Relaxed surfaces of LuNiC2 (Amm2)

Miller indices refer to the conventional cell with roughly a = 3.4 Å, b = 4.5 Å, c = 6.0 Å. A slab's termination, or an adsorbate's site, needn't be the most stable one. Unless it was free, the lattice is the bulk crystal's, which may come from another functional.

A (111) slab (12 C, 6 Lu and 6 Ni atoms), relaxed in r2SCAN with the first 8 atoms held:
24
Lattice="3.705 0 0 1.0255 4.9661 0 0 0 28.8005" pbc="T T F"
C 1.874 0.835 12.584
C 2.699 0.049 13.348
Lu 3.705 2.413 13.463
Ni 1.848 4.618 13.734
C 1.874 3.248 15.066
C 2.699 2.462 15.83
Lu 3.705 4.827 15.945
Ni 0.823 2.065 16.216
C 2.882 1.146 7.908
C 3.712 0.229 8.374
Lu 1.075 2.541 8.509
Ni 2.847 4.762 8.812
C 2.903 3.372 10.103
C 3.736 2.624 10.889
Lu 3.696 0.003 10.975
Ni 1.845 2.195 11.254
C 0.846 0.69 17.537
C 2.687 4.873 18.318
Lu 2.655 2.27 18.421
Ni 4.527 4.49 18.729
C 0.819 3.118 20.095
C 1.596 2.194 20.764
Lu 2.662 4.646 20.862
Ni 3.418 1.787 20.981

A (100) slab (10 C, 5 Lu and 5 Ni atoms), relaxed in r2SCAN with the first 8 atoms held:
20
Lattice="3.705 0 0 -1.0255 3.5603 0 0 0 30.8195" pbc="T T F"
Lu 0 0 12.813
Ni 1.857 1.391 14.544
C -0.02 1.945 14.544
C 0.805 3.041 14.544
Lu 0 0 16.275
Ni 1.857 1.391 18.006
C -0.02 1.945 18.006
C 0.805 3.041 18.006
Ni 1.93 1.336 7.76
C 0.065 1.915 7.761
C 0.857 2.967 7.761
Lu -1.008 3.547 9.239
Ni 1.887 1.368 11.118
C 0.007 1.936 11.151
C 0.821 3.018 11.151
Lu -1.018 3.554 19.735
Ni 1.823 1.417 21.457
C -0.052 1.952 21.542
C 0.789 3.07 21.542
Lu 3.69 0.011 23.133

A (102) slab (14 C, 7 Lu and 7 Ni atoms), relaxed in r2SCAN with the first 12 atoms held:
28
Lattice="4.4559 0 0 -2.228 4.5552 0 0 0 29.5972" pbc="T T F"
Ni 2.228 0.895 12.12
Lu 0 2.631 12.754
C 0.686 0.162 12.977
C 3.77 0.162 12.977
Ni 2.228 3.527 14.37
Lu 2.228 0.707 15.004
C -0.686 2.793 15.227
C 0.686 2.793 15.227
Ni 0 1.603 16.62
Lu 2.228 3.338 17.253
C 1.542 0.87 17.477
C 2.914 0.87 17.477
Ni 0 0.2 8.046
Lu 2.228 1.884 8.269
C -0.655 3.959 8.277
C 0.655 3.959 8.277
Ni 0 2.649 9.732
Lu 2.228 4.504 10.565
C 1.541 2.073 10.716
C 2.915 2.073 10.716
Ni 0 4.245 18.88
Lu 0 1.423 19.46
C -1.538 3.517 19.773
C 1.538 3.517 19.773
Ni 2.228 2.326 21.175
Lu 0 4.119 21.654
C -0.65 1.562 21.894
C 0.65 1.562 21.894

A (211) slab (14 C, 7 Lu and 7 Ni atoms), relaxed in r2SCAN with the first 10 atoms held:
28
Lattice="3.705 0 0 -1.654 7.9176 0 0 0 25.9106" pbc="T T F"
C 0.02 2.506 11.213
Ni 1.848 2.008 11.455
Lu 1.025 4.715 12.063
C 1.874 0.29 12.29
C 1.045 7.222 12.77
Ni -0.831 6.724 13.012
Lu 0 1.514 13.62
C -0.805 5.006 13.847
C 0.02 4.02 14.327
Ni 1.848 3.522 14.569
C 2.864 2.089 7.97
C -0.015 1.105 8.232
Ni 1.812 0.529 8.475
Lu 1.053 3.209 8.913
C 0.212 6.688 9.246
C 1.012 5.698 9.635
Ni -0.858 5.205 9.942
Lu -1.633 7.886 10.4
C 2.904 3.491 10.766
Lu 1.002 6.211 15.152
C 1.882 1.799 15.375
C 2.715 0.842 15.927
Ni 0.838 0.325 16.103
Lu 0.001 3.064 16.754
C -0.824 6.58 17.107
C -0.045 5.454 17.411
Ni 1.788 5.01 17.463
Lu 1.022 7.652 18.107
